Relaxed structures: Si0.4375Ge0.5625/Si0.875Sn0.125 on Si(110)

Each layer is strained to the substrate's lattice, and an alloy is one quasirandom cell.

A superlattice of the two layers (Ge36Si84Sn8), relaxed in r2SCAN:
128
Lattice="7.682 0 0 0 10.864 0 0 0 31.8218" pbc="T T T"
Si 0.037 0.036 0.942
Ge 3.845 5.373 0.935
Ge 3.823 0.077 0.978
Si 1.915 3.992 1.03
Si 5.766 3.989 1
Si 1.925 9.524 0.971
Si 7.676 5.286 1.142
Ge 5.787 9.593 1.175
Ge 0.011 1.35 2.948
Ge 3.851 6.766 2.943
Ge 1.885 8.167 2.935
Ge 3.844 1.369 3.019
Si 5.763 2.709 2.961
Si 7.674 6.74 2.981
Si 5.796 8.103 3.012
Ge 1.93 2.786 3.066
Ge 7.664 0.02 4.995
Ge 5.783 4.014 4.973
Si 1.907 4.103 5.028
Ge 3.838 5.446 5.002
Ge 0.01 5.486 5.014
Ge 5.784 9.388 5.016
Ge 1.903 9.46 4.989
Ge 3.863 10.828 4.985
Si 7.66 1.336 6.988
Ge 3.865 1.361 6.97
Ge 1.883 2.743 6.981
Si 5.798 2.717 6.992
Si 3.868 6.776 6.984
Si 7.658 6.75 7.03
Ge 1.913 8.116 7.011
Si 5.773 8.096 7.011
Si 0.014 0.005 8.923
Si 5.793 4.033 8.942
Si 1.891 4.088 8.948
Ge 3.856 5.402 8.928
Si 1.889 9.507 8.941
Si 7.667 5.422 8.962
Ge 5.796 9.457 8.962
Ge 3.827 10.845 8.958
Ge 7.662 1.337 10.911
Ge 3.863 1.373 10.935
Si 5.773 2.742 10.901
Ge 1.911 2.775 10.928
Si 7.656 6.744 10.906
Ge 3.86 6.776 10.939
Ge 1.876 8.149 10.893
Si 5.797 8.123 10.934
Ge 3.855 0.004 12.933
Ge 5.771 4.002 12.933
Si 1.908 4.072 12.916
Ge 0.008 5.462 12.92
Ge 5.771 9.421 12.927
Ge 1.907 9.48 12.919
Ge 7.663 0.037 12.971
Ge 3.829 5.434 12.976
Si 5.78 2.705 14.949
Ge 1.889 2.757 14.893
Si 7.661 6.769 14.916
Ge 1.918 8.138 14.936
Si 5.758 8.107 14.914
Ge 3.849 1.338 14.961
Si 7.663 1.347 14.969
Si 3.856 6.764 14.964
Si 1.912 4.127 16.844
Si 7.654 5.443 16.844
Si 5.764 9.477 16.812
Si 5.763 4.076 16.857
Si 3.862 5.432 16.898
Si 1.908 9.505 16.89
Si 3.855 10.808 16.898
Si 7.658 10.846 16.891
Si 1.922 2.621 18.617
Si 1.914 8.055 18.729
Si 3.867 1.374 18.753
Si 7.643 1.38 18.792
Si 5.743 2.762 18.802
Si 3.882 6.795 18.83
Si 7.627 6.797 18.761
Si 5.754 8.215 18.775
Si 7.578 5.404 20.63
Si 5.743 9.682 20.627
Sn 1.942 3.97 20.746
Si 3.916 0.212 20.777
Si 7.606 0.169 20.806
Si 5.724 4.045 20.803
Si 3.922 5.521 20.818
Sn 1.941 9.517 20.806
Si 5.762 2.769 22.837
Sn 0.063 6.664 22.803
Sn 5.668 8.336 22.763
Si 3.876 1.368 22.851
Si 7.643 1.361 22.854
Si 1.915 2.65 22.926
Si 3.795 6.694 22.851
Si 2.041 8.162 22.939
Si 0.002 0.024 24.821
Si 3.853 0.041 24.83
Si 1.938 4.037 24.832
Si 5.741 4.036 24.826
Si 3.855 5.407 24.82
Si 1.943 9.524 24.829
Si 7.667 5.315 24.928
Si 5.758 9.611 24.915
Si 3.853 1.375 26.746
Si 7.669 1.391 26.747
Si 1.939 2.635 26.672
Si 3.875 6.789 26.749
Si 7.646 6.795 26.746
Si 1.924 8.075 26.681
Si 5.736 2.737 26.777
Si 5.756 8.202 26.762
Si 7.577 5.437 28.642
Si 5.754 9.653 28.631
Si 3.921 0.177 28.741
Si 7.609 0.152 28.746
Sn 1.937 4.006 28.777
Si 5.735 4.06 28.76
Si 3.93 5.533 28.754
Sn 1.937 9.494 28.791
Si 7.638 1.347 30.79
Si 3.887 1.39 30.78
Si 5.777 2.777 30.793
Sn 0.049 6.645 30.845
Si 3.805 6.71 30.779
Sn 5.679 8.341 30.786
Si 1.907 2.63 30.929
Si 2.03 8.137 30.927
